Relaxed structures: I41md NbAs(001) on I-42m Ag2ZnSnS4(001)

5 cells of NbAs(001) on 2 of Ag2ZnSnS4(001), with [120] along [110]; the film is strained by −0.2% and −0.2% in the plane and +0.3% along its normal. The learned potential PET-MAD placed the film on the substrate, for up to three pairs of terminations. DFT then relaxed up to 6 Å on each side of the interface, with the rest of the substrate held and the rest of the film rigid, and the same atoms of each slab alone.

The interface (16 Ag, 20 As, 20 Nb, 32 S, 8 Sn and 8 Zn atoms), relaxed in r2SCAN+rVV10:
104
Lattice="5.4507 5.4507 0 -5.4507 5.4507 0 0 0 48" pbc="T T F"
Ag -2.735 5.455 7.231
Ag 2.716 5.455 7.231
S 1.13 1.625 7.643
S -1.142 3.839 7.638
S 1.13 7.076 7.643
S -1.142 9.29 7.638
Zn -2.727 2.728 9.029
Zn 2.724 2.728 9.029
Sn -0.003 0.004 9.088
Sn -0.003 5.455 9.088
S -4.029 4.066 10.477
S 1.421 4.066 10.477
S -1.426 6.847 10.478
S 4.025 6.847 10.478
Ag 0 2.725 12.119
Ag -2.725 5.451 12.119
Ag 2.725 5.451 12.119
Ag 0 8.176 12.119
S 1.328 1.328 13.758
S -1.328 4.122 13.758
S 4.122 4.122 13.758
S 1.328 6.779 13.758
Zn 0 0 15.157
Sn -2.725 2.725 15.157
Sn 2.725 2.725 15.157
Zn 0 5.451 15.157
S -1.328 1.328 16.556
S -4.122 4.122 16.556
S 1.328 4.122 16.556
S -1.328 6.779 16.556
Ag 0 2.725 18.195
Ag -2.725 5.451 18.195
Ag 2.725 5.451 18.195
Ag 0 8.176 18.195
S 1.397 1.397 19.834
S -1.397 4.054 19.834
S 4.054 4.054 19.834
S 1.397 6.848 19.834
Sn 0 0 21.233
Zn -2.725 2.725 21.233
Zn 2.725 2.725 21.233
Sn 0 5.451 21.233
S -1.397 1.397 22.632
S -4.054 4.054 22.632
S 1.397 4.054 22.632
S -1.397 6.848 22.632
Ag 0 2.725 24.271
Ag -2.725 5.451 24.271
Ag 2.725 5.451 24.271
Ag 0 8.176 24.271
S 0.715 0.845 25.666
S -1.186 4.464 26.046
S -1.566 8.474 26.137
S 1.871 6.503 26.308
Sn -3.328 3.472 27.012
Zn -0.422 6.517 26.983
Zn -0.303 10.2 27.006
Sn 1.566 2.573 27.298
Ag 2.254 5.225 28.78
Ag -0.04 3.994 29.058
S -2.225 2.98 29.234
S 4.671 5.205 29.194
S -3.132 6.451 29.207
S 0.077 7.292 29.244
Nb -2.6 4.691 31.001
Nb 3.9 6.792 30.997
Nb -0.43 8.986 31.021
Nb 1.748 2.465 31.076
Nb 0.635 5.828 31.156
As -0.433 3.564 32.045
As 2.818 4.649 32.04
As -4.795 5.746 32.053
As -1.551 6.861 32.096
As 1.757 7.981 32.067
Nb 0.097 1.938 34.001
Nb -0.994 5.205 34.011
Nb 2.284 6.306 34.002
Nb -2.083 8.494 34.02
Nb 1.196 9.58 34.017
As -2.079 3.028 34.994
As 1.187 4.127 34.986
As 4.46 5.214 34.992
As -3.171 6.306 34.995
As 0.1 7.392 34.99
Nb -0.446 3.579 36.956
Nb 2.825 4.669 36.956
Nb -4.806 5.759 36.956
Nb -1.536 6.849 36.956
Nb 1.735 7.939 36.956
As 1.733 2.488 37.933
As -2.627 4.669 37.933
As 0.643 5.759 37.933
As 3.913 6.849 37.933
As -0.447 9.029 37.933
Nb -2.085 3.034 39.933
Nb 1.185 4.124 39.933
Nb 4.455 5.215 39.933
Nb -3.175 6.305 39.933
Nb 0.095 7.395 39.933
As 0.095 1.942 40.862
As -0.996 5.213 40.862
As 2.275 6.303 40.862
As -2.086 8.483 40.862
As 1.185 9.573 40.862

The strained slab of I41md NbAs(001) alone (20 As and 20 Nb atoms), relaxed in r2SCAN+rVV10:
40
Lattice="5.4507 5.4507 0 -5.4507 5.4507 0 0 0 23.04" pbc="T T F"
Nb 1.674 2.377 6.597
Nb -2.586 4.775 6.598
Nb 0.538 5.796 6.749
Nb 4 6.801 6.733
Nb -0.456 9.017 6.78
As 1.799 7.971 7.348
As 2.749 4.627 7.356
As -0.462 3.571 7.491
As -4.77 5.726 7.556
As -1.599 6.873 7.561
Nb 2.267 6.298 9.39
Nb 0.089 1.938 9.484
Nb -1.004 5.208 9.484
Nb -2.105 8.491 9.481
Nb 1.19 9.554 9.47
As -2.092 3.01 10.436
As 1.177 4.135 10.436
As 4.44 5.211 10.434
As 0.096 7.386 10.435
As -3.184 6.296 10.455
Nb -0.458 3.573 12.397
Nb 2.813 4.663 12.397
Nb -4.818 5.753 12.397
Nb -1.548 6.843 12.397
Nb 1.723 7.933 12.397
As 1.721 2.482 13.374
As -2.639 4.662 13.374
As 0.631 5.753 13.374
As 3.901 6.843 13.374
As -0.459 9.023 13.374
Nb -2.097 3.028 15.374
Nb 1.173 4.118 15.374
Nb 4.444 5.208 15.374
Nb -3.187 6.299 15.374
Nb 0.083 7.389 15.374
As 0.083 1.936 16.303
As -1.008 5.207 16.303
As 2.263 6.297 16.303
As -2.098 8.477 16.303
As 1.173 9.567 16.303
